Relaxed crystal structures

Zr5Sn3N (P63/mcm), relaxed in r2SCAN:
{"group": "P6_3/mcm", "cell": {"a": 8.451, "c": 5.781}, "sites": [["Zr", "4d", "1/3", "2/3", 0], ["Zr", "6g", 0.2205, 0, 0.25], ["Sn", "6g", 0.5946, 0, 0.25], ["N", "2b", 0, 0, 0]]}

ZrB (Fm-3m), relaxed in r2SCAN:
{"group": "Fm-3m", "cell": {"a": 4.912}, "sites": [["Zr", "4a", 0, 0, 0], ["B", "4b", 0.5, 0.5, 0.5]]}
